Relaxed structures: P63/mmc NbSe2(0001) on P6/mmm YSi2(11-20)

8 cells of NbSe2(0001) on 3 of YSi2(11-20), with [11-20] along [1-100]; the film is strained by +1.6% and −0.7% in the plane and −0.2% along its normal. The learned potential PET-MAD placed the film on the substrate, for up to three pairs of terminations. DFT then relaxed up to 6 Å on each side of the interface, with the rest of the substrate held and the rest of the film rigid, and the same atoms of each slab alone.

The interface (16 Nb, 32 Se, 36 Si and 18 Y atoms), relaxed in r2SCAN+rVV10:
102
Lattice="0 7.0437 0 -11.926 0 0 0 0 35.84" pbc="T T F"
Si -9.939 1.231 6.745
Si -5.964 1.231 6.745
Si -1.988 1.231 6.745
Si -9.941 5.827 6.749
Si -5.966 5.827 6.749
Si -1.99 5.827 6.749
Y -7.955 3.533 7.014
Y -3.98 3.533 7.014
Y -0.005 3.533 7.014
Y -7.954 0.005 8.804
Y -3.978 0.005 8.804
Y -0.003 0.005 8.804
Si -9.941 2.324 8.829
Si -5.965 2.324 8.829
Si -1.99 2.324 8.829
Si -9.943 4.73 8.832
Si -5.967 4.73 8.832
Si -1.992 4.73 8.832
Si -9.94 1.167 10.848
Si -5.964 1.167 10.848
Si -1.989 1.167 10.848
Y -7.952 3.525 10.859
Y -3.977 3.525 10.859
Y -0.002 3.525 10.859
Si -9.935 5.884 10.85
Si -5.96 5.884 10.85
Si -1.984 5.884 10.85
Y -7.959 0 12.839
Y -3.974 0 12.815
Si -5.984 2.348 12.848
Si -5.986 4.696 12.847
Y -11.919 0.001 12.853
Si -9.944 2.348 12.874
Si -1.967 2.35 12.851
Si -9.946 4.696 12.873
Si -1.968 4.695 12.85
Y -3.984 3.52 14.771
Si -9.927 1.171 14.935
Si -6.034 1.183 14.889
Si -1.933 1.185 14.89
Y -11.921 3.52 14.928
Y -7.963 3.52 14.915
Si -9.926 5.868 14.936
Si -6.033 5.857 14.889
Si -1.933 5.855 14.891
Y -3.979 7.042 16.758
Si -5.88 2.328 16.899
Si -2.096 2.332 16.894
Si -5.879 4.712 16.899
Si -2.097 4.707 16.895
Si -9.937 2.323 16.965
Si -9.936 4.717 16.966
Y -0.053 7.042 17.229
Y -7.923 7.043 17.421
Se -9.954 0 19.641
Se -3.99 0 19.634
Se -0.921 1.744 19.633
Se -3.988 3.522 19.605
Se -0.921 5.301 19.634
Se -6.988 1.757 19.679
Se -9.93 3.522 19.729
Se -6.988 5.288 19.679
Nb -1.956 0.001 21.278
Nb -4.954 1.806 21.301
Nb -2.002 3.522 21.26
Nb -4.955 5.239 21.301
Nb -7.971 0.001 21.357
Nb -10.895 1.749 21.364
Nb -7.945 3.523 21.357
Nb -10.895 5.295 21.364
Se -3.97 0 22.897
Se -1.012 1.774 22.925
Se -1.012 5.271 22.925
Se -9.933 0.001 23.016
Se -6.936 1.751 22.973
Se -9.933 3.522 23.008
Se -3.953 3.522 22.954
Se -6.936 5.294 22.974
Se -8.963 1.76 25.971
Se -3 1.76 25.971
Se -5.982 3.521 25.971
Se -0.018 3.521 25.971
Se -8.963 5.282 25.971
Se -3 5.282 25.971
Se -5.982 7.043 25.971
Se -0.018 7.043 25.971
Nb -7.977 0 27.615
Nb -2.014 0 27.615
Nb -10.959 1.761 27.615
Nb -4.995 1.761 27.615
Nb -7.977 3.522 27.615
Nb -2.014 3.522 27.615
Nb -10.959 5.283 27.615
Nb -4.995 5.283 27.615
Se -8.961 1.76 29.276
Se -2.998 1.76 29.276
Se -5.98 3.521 29.276
Se -0.017 3.521 29.276
Se -8.961 5.282 29.276
Se -2.998 5.282 29.276
Se -5.98 7.043 29.276
Se -0.017 7.043 29.276

The strained slab of P63/mmc NbSe2(0001) alone (16 Nb and 32 Se atoms), relaxed in r2SCAN+rVV10:
48
Lattice="0 7.0437 0 -11.926 0 0 0 0 23.04" pbc="T T F"
Se -9.934 0.013 6.644
Se -0.986 1.759 6.597
Se -9.934 3.506 6.646
Se -3.971 3.534 6.645
Se -6.949 5.281 6.597
Se -3.971 7.028 6.645
Se -6.952 1.759 6.685
Se -0.989 5.28 6.685
Nb -1.958 0.075 8.303
Nb -10.955 1.757 8.304
Nb -4.89 1.76 8.304
Nb -1.96 3.443 8.303
Nb -7.921 3.598 8.303
Nb -10.852 5.283 8.304
Nb -4.992 5.28 8.304
Nb -7.923 6.965 8.303
Se -9.935 0.015 9.948
Se -6.954 1.759 9.908
Se -9.936 3.503 9.947
Se -3.973 3.537 9.948
Se -0.991 5.28 9.908
Se -3.972 7.025 9.947
Se -0.988 1.759 9.994
Se -6.951 5.281 9.994
Se -8.962 1.756 12.994
Se -2.999 1.756 12.994
Se -5.98 3.517 12.994
Se -0.017 3.517 12.994
Se -8.962 5.277 12.994
Se -2.999 5.277 12.994
Se -5.98 7.038 12.994
Se -0.017 7.038 12.994
Nb -10.957 1.757 14.637
Nb -4.994 1.757 14.637
Nb -7.976 3.518 14.637
Nb -2.013 3.518 14.637
Nb -10.957 5.279 14.637
Nb -4.994 5.279 14.637
Nb -7.976 7.04 14.637
Nb -2.013 7.04 14.637
Se -8.96 1.756 16.299
Se -2.997 1.756 16.299
Se -5.979 3.517 16.299
Se -0.016 3.517 16.299
Se -8.96 5.277 16.299
Se -2.997 5.277 16.299
Se -5.979 7.038 16.299
Se -0.016 7.038 16.299
